Relaxed structures: I4/mmm Mn2Au(001) on Pmn21 Ag3PS4(100)

4 cells of Mn2Au(001) on 1 of Ag3PS4(100), with [100] along [001]; the film is strained by +3.7% and −1.9% in the plane and −1.0% along its normal. The learned potential PET-MAD placed the film on the substrate, for up to three pairs of terminations. DFT then relaxed up to 6 Å on each side of the interface, with the rest of the substrate held and the rest of the film rigid, and the same atoms of each slab alone.

The strained slab of I4/mmm Mn2Au(001) alone (12 Au and 24 Mn atoms), relaxed in r2SCAN+rVV10:
36
Lattice="6.4887 0 0 0 6.8547 0 0 0 25.6" pbc="T T F"
Mn 0.576 2.906 7.231
Mn 3.82 2.906 7.231
Mn 0.576 6.334 7.231
Mn 3.82 6.334 7.231
Mn 2.198 1.192 8.577
Mn 5.442 1.192 8.577
Mn 2.198 4.62 8.577
Mn 5.442 4.62 8.577
Au 0.576 2.906 10.006
Au 3.82 2.906 10.006
Au 0.576 6.333 10.006
Au 3.82 6.333 10.006
Mn 2.198 1.192 11.41
Mn 5.442 1.192 11.41
Mn 2.198 4.62 11.41
Mn 5.442 4.62 11.41
Mn 0.576 2.906 12.774
Mn 3.82 2.906 12.774
Mn 0.576 6.333 12.774
Mn 3.82 6.333 12.774
Au 2.198 1.192 14.187
Au 5.442 1.192 14.187
Au 2.198 4.62 14.187
Au 5.442 4.62 14.187
Mn 0.576 2.906 15.598
Mn 3.82 2.906 15.598
Mn 0.576 6.333 15.598
Mn 3.82 6.333 15.598
Mn 2.198 1.192 16.959
Mn 5.442 1.192 16.959
Mn 2.198 4.62 16.959
Mn 5.442 4.62 16.959
Au 0.576 2.906 18.371
Au 3.82 2.906 18.371
Au 0.576 6.333 18.371
Au 3.82 6.333 18.371
